Relaxed structures: P21/m ZrS3(001) on Fd-3m La2Zr2O7(110)

4 cells of ZrS3(001) on 1 of La2Zr2O7(110), with [010] along [1-10]; the film is strained by +4.8% and +4.8% in the plane and −3.0% along its normal. The learned potential PET-MAD placed the film on the substrate, for up to three pairs of terminations. DFT then relaxed up to 6 Å on each side of the interface, with the rest of the substrate held and the rest of the film rigid, and the same atoms of each slab alone.

The interface (20 La, 70 O, 72 S and 44 Zr atoms), relaxed in r2SCAN+rVV10:
206
Lattice="7.6252 0 0 0 10.7837 0 0 0 60.48" pbc="T T F"
O 1.7 8.136 7.81
O 5.925 8.134 7.815
La 3.809 9.623 8.038
Zr 0 9.255 8.135
O 1.493 0.008 8.362
O 6.132 0.007 8.361
O 3.814 0.68 9.683
La 1.927 6.744 9.815
La 5.697 6.744 9.81
O 3.81 8.34 9.849
O 0 2.134 9.904
O 3.813 5.228 9.893
Zr 1.81 1.202 9.979
Zr 5.815 1.199 9.978
O 0 5.549 9.962
O 0.003 8.571 9.969
O 2.254 2.711 11.355
O 5.368 2.712 11.351
O 1.597 10.747 11.501
O 6.027 10.748 11.502
Zr 3.811 4.118 11.661
La 7.624 4.053 11.656
La 3.812 9.314 11.891
Zr 0 9.361 11.882
O 1.597 8.108 12.143
O 6.028 8.105 12.139
O 2.242 5.39 12.165
O 5.381 5.387 12.17
O 3.813 0 13.701
La 1.906 1.348 13.701
La 5.719 1.348 13.701
O 0 2.696 13.701
O 3.813 3.158 13.701
O 0 5.854 13.701
Zr 1.906 6.74 13.701
Zr 5.719 6.74 13.701
O 3.813 7.626 13.701
O 0 10.322 13.701
O 2.233 5.392 15.28
O 5.392 5.392 15.28
O 1.579 8.088 15.28
O 6.046 8.088 15.28
La 0 4.044 15.607
Zr 3.813 4.044 15.607
Zr 0 9.436 15.607
La 3.813 9.436 15.607
O 1.579 0 15.934
O 6.046 0 15.934
O 2.233 2.696 15.934
O 5.392 2.696 15.934
O 3.813 0.462 17.513
Zr 1.906 1.348 17.513
Zr 5.719 1.348 17.513
O 0 2.234 17.513
O 3.813 4.93 17.513
O 0 5.392 17.513
La 1.906 6.74 17.513
La 5.719 6.74 17.513
O 3.813 8.088 17.513
O 0 8.55 17.513
O 1.579 0 19.093
O 6.046 0 19.093
O 2.233 2.696 19.093
O 5.392 2.696 19.093
La 0 4.044 19.419
Zr 3.813 4.044 19.419
Zr 0 9.436 19.419
La 3.813 9.436 19.419
O 2.233 5.392 19.746
O 5.392 5.392 19.746
O 1.579 8.088 19.746
O 6.046 8.088 19.746
O 3.813 0 21.326
La 1.906 1.348 21.326
La 5.719 1.348 21.326
O 0 2.696 21.326
O 3.813 3.158 21.326
O 0 5.854 21.326
Zr 1.906 6.74 21.326
Zr 5.719 6.74 21.326
O 3.813 7.626 21.326
O 0 10.322 21.326
O 2.244 5.393 22.877
O 5.381 5.393 22.876
O 1.586 8.103 22.883
O 6.039 8.103 22.883
La 3.813 9.311 23.128
Zr 0 9.366 23.158
La 0 4.053 23.366
Zr 3.813 4.105 23.365
O 1.612 10.745 23.544
O 6.013 10.745 23.544
O 2.237 2.71 23.656
O 5.389 2.71 23.656
Zr 1.811 1.22 25.058
Zr 5.814 1.22 25.058
O 3.813 5.172 25.149
O 0 5.509 25.107
O 3.813 8.274 25.135
O 0 8.561 25.069
O 0 2.151 25.158
La 1.931 6.719 25.195
La 5.694 6.719 25.196
O 3.813 0.756 25.39
O 1.492 10.776 26.658
O 6.134 10.775 26.657
Zr 0 9.241 26.908
La 3.811 9.607 26.957
O 1.72 8.114 27.185
O 5.907 8.113 27.186
S 0.006 2.68 29.606
S 3.818 2.699 29.625
S 0.002 6.109 29.608
S 3.815 6.098 29.605
S 0.005 0.618 29.699
S 3.818 0.634 29.703
S 3.815 8.147 29.791
S 0.003 8.158 29.781
Zr 1.896 1.691 31.186
Zr 5.74 1.691 31.186
Zr 1.902 7.055 31.201
Zr 5.729 7.055 31.201
S 1.907 4.374 32.022
S 5.726 4.374 32.022
S 1.908 9.778 32.05
S 5.725 9.778 32.05
S 0.005 1.694 33.005
S 3.818 1.688 32.993
S 0.003 7.061 33.023
S 3.815 7.058 33.018
Zr 0.004 4.379 33.853
Zr 3.817 4.379 33.853
Zr 0.004 9.771 33.853
Zr 3.817 9.771 33.853
S 1.903 0.019 35.374
S 5.715 0.019 35.374
S 1.916 3.343 35.364
S 5.729 3.343 35.364
S 1.903 5.411 35.374
S 5.715 5.411 35.374
S 1.916 8.735 35.364
S 5.729 8.735 35.364
S 0.004 1.868 38.333
S 3.816 1.868 38.333
S 0.004 7.26 38.333
S 3.816 7.26 38.333
S 0 3.936 38.363
S 3.812 3.936 38.363
S 0 9.327 38.363
S 3.812 9.327 38.363
Zr 1.909 2.894 39.866
Zr 5.721 2.894 39.866
Zr 1.909 8.286 39.866
Zr 5.721 8.286 39.866
S 1.91 0.202 40.715
S 5.723 0.202 40.715
S 1.91 5.594 40.715
S 5.723 5.594 40.715
S 0.002 2.901 41.681
S 3.815 2.901 41.681
S 0.002 8.293 41.681
S 3.815 8.293 41.681
Zr 0.004 0.21 42.532
Zr 3.817 0.21 42.532
Zr 0.004 5.601 42.532
Zr 3.817 5.601 42.532
S 1.916 4.565 44.043
S 5.729 4.565 44.043
S 1.916 9.957 44.043
S 5.729 9.957 44.043
S 1.903 1.241 44.053
S 5.715 1.241 44.053
S 1.903 6.633 44.053
S 5.715 6.633 44.053
S 0.004 3.09 47.012
S 3.816 3.09 47.012
S 0 5.158 47.041
S 3.812 5.158 47.041
S 0.004 8.482 47.012
S 3.816 8.482 47.012
S 0 10.55 47.041
S 3.812 10.55 47.041
Zr 1.909 4.116 48.544
Zr 5.721 4.116 48.544
Zr 1.909 9.508 48.544
Zr 5.721 9.508 48.544
S 1.909 1.422 49.407
S 5.721 1.422 49.407
S 1.909 6.814 49.407
S 5.721 6.814 49.407
S 0.002 4.116 50.352
S 3.814 4.116 50.352
S 0.002 9.508 50.352
S 3.814 9.508 50.352
Zr 0.002 1.426 51.219
Zr 3.815 1.426 51.219
Zr 0.002 6.818 51.219
Zr 3.815 6.818 51.219
S 1.911 0.393 52.743
S 5.724 0.393 52.743
S 1.901 2.457 52.738
S 5.714 2.457 52.738
S 1.911 5.785 52.743
S 5.724 5.785 52.743
S 1.901 7.849 52.738
S 5.714 7.849 52.738

The strained slab of P21/m ZrS3(001) alone (72 S and 24 Zr atoms), relaxed in r2SCAN+rVV10:
96
Lattice="7.6252 0 0 0 10.7837 0 0 0 38.4" pbc="T T F"
S 0.009 0.653 7.669
S 3.821 0.653 7.669
S 0.005 2.72 7.671
S 3.818 2.72 7.672
S 0.009 6.045 7.668
S 3.821 6.045 7.668
S 0.005 8.112 7.671
S 3.818 8.112 7.671
Zr 1.913 1.685 9.194
Zr 5.726 1.685 9.194
Zr 1.913 7.077 9.194
Zr 5.726 7.077 9.194
S 1.914 4.382 10.039
S 5.726 4.382 10.039
S 1.914 9.773 10.039
S 5.726 9.773 10.039
S 0.007 1.685 11.009
S 3.82 1.685 11.009
S 0.007 7.076 11.008
S 3.82 7.076 11.008
Zr 0.008 4.381 11.854
Zr 3.82 4.381 11.854
Zr 0.008 9.773 11.854
Zr 3.82 9.773 11.854
S 1.907 0.02 13.376
S 5.719 0.02 13.376
S 1.92 3.345 13.366
S 5.732 3.345 13.366
S 1.907 5.412 13.376
S 5.719 5.412 13.376
S 1.92 8.737 13.366
S 5.732 8.737 13.366
S 0.007 1.869 16.335
S 3.82 1.869 16.335
S 0.007 7.261 16.335
S 3.82 7.261 16.335
S 0.004 3.937 16.364
S 3.816 3.937 16.364
S 0.004 9.329 16.364
S 3.816 9.329 16.364
Zr 1.912 2.895 17.867
Zr 5.725 2.895 17.867
Zr 1.912 8.287 17.867
Zr 5.725 8.287 17.867
S 1.914 0.204 18.716
S 5.727 0.204 18.716
S 1.914 5.596 18.716
S 5.727 5.596 18.716
S 0.006 2.903 19.683
S 3.819 2.903 19.683
S 0.006 8.295 19.683
S 3.819 8.295 19.683
Zr 0.008 0.211 20.533
Zr 3.82 0.211 20.533
Zr 0.008 5.603 20.533
Zr 3.82 5.603 20.533
S 1.92 4.567 22.045
S 5.732 4.567 22.045
S 1.92 9.959 22.045
S 5.732 9.959 22.045
S 1.907 1.242 22.055
S 5.719 1.242 22.055
S 1.907 6.634 22.055
S 5.719 6.634 22.055
S 0.007 3.091 25.014
S 3.82 3.091 25.014
S 0.004 5.159 25.043
S 3.816 5.159 25.043
S 0.007 8.483 25.014
S 3.82 8.483 25.014
S 0.004 10.551 25.043
S 3.816 10.551 25.043
Zr 1.912 4.117 26.546
Zr 5.725 4.117 26.546
Zr 1.912 9.509 26.546
Zr 5.725 9.509 26.546
S 1.913 1.423 27.409
S 5.725 1.423 27.409
S 1.913 6.815 27.409
S 5.725 6.815 27.409
S 0.006 4.117 28.354
S 3.818 4.117 28.354
S 0.006 9.509 28.354
S 3.818 9.509 28.354
Zr 0.006 1.428 29.221
Zr 3.818 1.428 29.221
Zr 0.006 6.82 29.221
Zr 3.818 6.82 29.221
S 1.915 0.395 30.745
S 5.728 0.395 30.745
S 1.905 2.459 30.74
S 5.718 2.459 30.74
S 1.915 5.787 30.745
S 5.728 5.787 30.745
S 1.905 7.851 30.74
S 5.718 7.851 30.74
